Relaxed surfaces of V5Ge3 (P63/mcm)

Miller indices refer to the conventional cell with roughly a = 7.3 Å, c = 4.9 Å. A slab's termination, or an adsorbate's site, needn't be the most stable one. Unless it was free, the lattice is the bulk crystal's, which may come from another functional.

A (0001) slab (18 Ge and 30 V atoms, net moment 1.2 μB), relaxed in r2SCAN with the first 18 atoms held:
48
Lattice="7.2864 0 0 -3.6153 6.3262 0 0 0 29.4774" pbc="T T F"
V 3.67 2.073 12.252
V -0.021 4.215 12.252
V 0.911 1.57 13.479
Ge 5.866 2.428 13.515
Ge 2.214 3.815 13.492
V 4.538 4.712 13.471
Ge -0.803 6.298 13.515
V 1.839 6.278 13.471
V 3.635 2.068 14.739
V -0.008 4.182 14.739
V 6.375 1.538 16.006
Ge 1.413 2.435 15.986
Ge 5.047 3.822 15.963
V 2.716 4.68 15.998
V -1.828 6.298 16.006
Ge 0.815 6.279 15.963
V 3.648 2.035 17.225
V -0.043 4.177 17.225
V 3.66 2.012 7.407
Ge 2.062 3.713 8.296
Ge -1.375 2.431 8.354
Ge -0.82 6.19 8.371
V 4.425 4.654 8.698
V 1.836 6.22 8.716
V 0.731 1.195 8.98
V 3.618 2.034 9.747
V -0.04 4.151 9.669
V 2.82 4.849 10.731
V 1.831 0.016 10.982
V -0.911 1.592 10.962
Ge 1.447 2.526 11.05
Ge 5.076 3.816 11.03
Ge 0.79 6.279 11.029
Ge 5.838 2.434 18.447
Ge 2.18 3.724 18.427
Ge -0.778 6.298 18.448
V 4.537 4.658 18.515
V 1.796 6.234 18.496
V 0.806 1.401 18.746
V 0.009 4.216 19.731
V 3.667 2.099 19.808
V 2.896 5.055 20.498
V 1.791 0.03 20.761
V -0.799 1.596 20.78
Ge 4.447 0.06 21.107
Ge 5.002 3.819 21.123
Ge 1.565 2.537 21.182
V -0.033 4.238 22.07

A (0001) slab (18 Ge and 30 V atoms, net moment 1.1 μB), relaxed in r2SCAN with the first 16 atoms held:
48
Lattice="7.2864 0 0 -3.6153 6.3262 0 0 0 28.2588" pbc="T T F"
V 3.67 2.073 12.252
V -0.021 4.215 12.252
V 0.911 1.57 13.479
Ge 5.866 2.428 13.515
Ge 2.214 3.815 13.492
V 4.538 4.712 13.471
Ge -0.803 6.298 13.515
V 1.839 6.278 13.471
V 3.635 2.068 14.739
V -0.008 4.182 14.739
V 6.375 1.538 16.006
Ge 1.413 2.435 15.986
Ge 5.047 3.822 15.963
V 2.716 4.68 15.998
V -1.828 6.298 16.006
Ge 0.815 6.279 15.963
V 3.675 2.088 7.28
V -0.01 4.227 7.28
Ge 2.836 0 8.301
Ge -1.408 2.463 8.301
Ge 2.236 3.854 8.259
V 0.895 1.542 8.744
V 4.538 4.785 8.769
V 1.903 6.314 8.769
V 3.664 2.089 9.723
V -0.004 4.218 9.723
V 1.843 0.003 10.866
V -0.912 1.601 10.866
V 2.739 4.72 10.86
Ge 1.442 2.485 11.056
Ge 5.079 3.827 11.051
Ge 0.802 6.309 11.051
V 3.649 2.061 17.212
V -0.022 4.191 17.212
Ge 2.157 3.716 18.448
V 4.509 4.698 18.422
V 1.842 6.246 18.422
Ge 5.834 2.473 18.451
Ge -0.747 6.292 18.451
V 0.789 1.359 18.683
V 3.659 2.113 19.82
V 0.019 4.225 19.82
V 2.971 5.12 20.429
V 1.76 0.09 20.719
V -0.795 1.572 20.719
Ge 4.453 0.006 20.984
Ge -2.204 3.869 20.984
Ge 1.499 2.583 21.068

A (10-12) slab (30 Ge and 50 V atoms, net moment 3.4 μB), relaxed in r2SCAN with the first 28 atoms held:
80
Lattice="7.2864 0 0 0.0336 13.559 0 0 0 25.6542" pbc="T T F"
V 3.657 1.959 10.895
V 0.055 8.726 10.9
V 2.738 4.852 11.109
V 0.923 11.628 11.066
Ge 5.069 4.04 11.39
Ge 5.885 10.8 11.414
Ge 1.435 2.758 11.92
Ge 2.251 9.519 11.944
V 4.582 8.707 12.226
V 6.397 1.931 12.268
V 7.265 4.833 12.434
V 3.663 11.6 12.439
Ge 4.452 0.44 12.809
V 1.81 0.475 12.843
V 1.839 7.199 12.812
Ge 6.483 7.234 12.845
V 3.67 2.84 13.22
V 7.306 9.633 13.215
V 4.538 5.742 13.386
V 6.387 12.525 13.429
Ge 2.214 4.915 13.734
Ge 1.432 11.714 13.71
Ge 5.084 10.432 14.24
Ge 5.866 3.633 14.264
V 0.911 2.822 14.546
V 2.76 9.605 14.588
V 7.278 5.714 14.759
V 3.628 12.507 14.754
Ge 1.407 0.91 7.319
Ge 2.266 7.678 7.306
V 7.126 2.895 7.804
V 3.809 9.684 7.801
Ge 4.514 12.132 7.923
Ge 6.461 5.353 7.951
V 4.304 6.615 8.319
V 6.687 13.391 8.307
V 1.775 5.479 8.372
V 1.927 12.267 8.38
V 7.254 7.727 8.534
V 3.729 0.947 8.554
Ge 2.238 3.021 8.862
V 4.511 4.058 8.938
Ge 1.449 9.799 8.874
V 6.484 10.899 8.959
Ge 5.835 1.862 9.625
Ge 5.149 8.661 9.591
V 0.917 1.018 9.995
V 2.782 7.777 9.993
V 0.048 3.919 10.061
V 3.627 10.707 10.075
V 5.471 13.061 10.443
Ge 0.798 6.332 10.548
V 5.5 6.31 10.456
Ge 2.889 13.124 10.571
Ge 2.851 1.342 15.107
Ge 0.794 8.109 15.083
V 5.435 1.363 15.198
V 5.498 8.172 15.211
V 3.601 3.754 15.593
V 0.056 10.525 15.579
V 2.732 6.655 15.659
V 0.901 13.456 15.661
Ge 5.1 5.812 16.03
Ge 5.82 12.571 16.064
V 6.425 3.616 16.716
V 4.485 10.334 16.695
Ge 1.411 4.653 16.792
Ge 2.233 11.434 16.78
V 7.206 6.727 17.101
V 3.715 13.505 17.12
V 6.631 1.059 17.335
V 1.874 2.195 17.283
V 4.282 7.842 17.347
V 1.755 8.966 17.275
Ge 4.474 2.32 17.703
Ge 6.455 9.101 17.731
V 3.809 4.779 17.85
V 7.16 11.548 17.854
Ge 2.242 6.764 18.335
Ge 1.416 13.554 18.348

A (11-21) slab (24 Ge and 40 V atoms, net moment 3.2 μB), relaxed in r2SCAN with the first 24 atoms held:
64
Lattice="8.8032 0 0 -0.2201 8.8005 0 0 0 26.4004" pbc="T T F"
Ge 7.229 3.907 11.323
Ge 3.725 7.324 11.323
Ge 7.459 7.648 11.62
V 7.17 1.382 11.721
V 1.202 7.202 11.721
Ge 0.913 0.936 11.822
Ge 4.646 1.26 12.119
Ge 1.143 4.676 12.119
V 2.739 2.808 12.486
V 8.585 2.793 13.2
V 5.606 3.513 13.197
V 3.372 5.692 13.197
V 7.791 5.753 13.203
V 5.557 7.932 13.203
V 2.577 8.652 13.2
V 8.423 8.637 13.914
Ge 6.736 1.385 14.282
Ge 1.216 6.769 14.282
Ge 1.667 1.709 14.578
V 4.213 1.263 14.679
V 1.157 4.243 14.679
Ge 3.703 3.797 14.781
Ge 7.437 4.121 15.077
Ge 3.934 7.538 15.077
V 6.707 0.29 7.814
Ge 8.424 2.134 7.894
Ge 4.316 0.974 8.025
V 1.767 0.779 8.097
Ge 1.025 4.439 8.277
Ge 4.802 4.773 8.743
Ge 6.745 6.826 8.688
V 7.325 4.336 8.763
V 4.112 7.292 8.776
Ge 1.553 7.244 9.047
V 3.022 2.956 9.146
V 6.279 2.184 9.311
V 8.629 0.12 9.58
V 2.708 5.177 10.183
V 8.578 5.778 10.216
V 5.564 8.678 10.172
V 2.836 0.683 10.261
V 0.518 2.804 10.277
V 4.687 3.442 10.962
V 5.694 5.884 11.006
V 5.468 5.561 15.394
V 6.475 8.003 15.438
V 8.547 1.961 16.139
V 1.841 8.641 16.123
V 5.598 2.767 16.228
V 2.584 5.667 16.185
V 8.454 6.268 16.218
V 2.754 2.525 16.82
V 5.104 0.461 17.09
V 8.141 8.489 17.255
Ge 0.807 4.201 17.354
V 7.05 4.153 17.624
V 3.837 7.109 17.637
Ge 4.418 4.619 17.713
Ge 6.36 6.672 17.657
Ge 1.334 7.006 18.123
V 0.812 1.866 18.303
Ge 7.066 1.671 18.375
Ge 2.958 0.51 18.507
V 4.676 2.355 18.586

A (10-10) slab (12 Ge and 20 V atoms, net moment 8.5 μB), relaxed in r2SCAN with the first 12 atoms held:
32
Lattice="4.9727 0 0 0.0324 7.2863 0 0 0 25.8521" pbc="T T F"
V 3.746 6.403 11.349
V 1.276 0.927 11.361
V 0.032 3.657 11.869
V 2.519 3.681 11.855
Ge 3.751 1.441 12.246
Ge 1.269 5.883 12.219
Ge 1.286 2.23 13.606
Ge 3.801 5.074 13.633
V 0.032 0.014 13.983
V 2.551 7.276 13.997
V 3.761 2.743 14.491
V 1.324 4.554 14.503
Ge 1.278 5.758 7.192
Ge 3.786 1.399 7.252
V 2.525 3.57 7.687
V 4.945 3.637 7.67
V 3.732 6.283 8.041
V 1.273 0.846 8.127
V 1.323 5.487 9.748
V 3.705 1.818 9.79
Ge 1.236 2.821 9.754
Ge 3.777 4.471 9.759
Ge 3.801 0.85 16.098
V 1.333 1.853 16.062
V 3.747 5.471 16.104
Ge 1.293 6.486 16.093
V 3.764 2.824 17.725
V 1.338 4.674 17.811
V 0.093 0.034 18.183
V 2.512 0.101 18.165
Ge 1.252 2.272 18.6
Ge 3.791 5.199 18.66
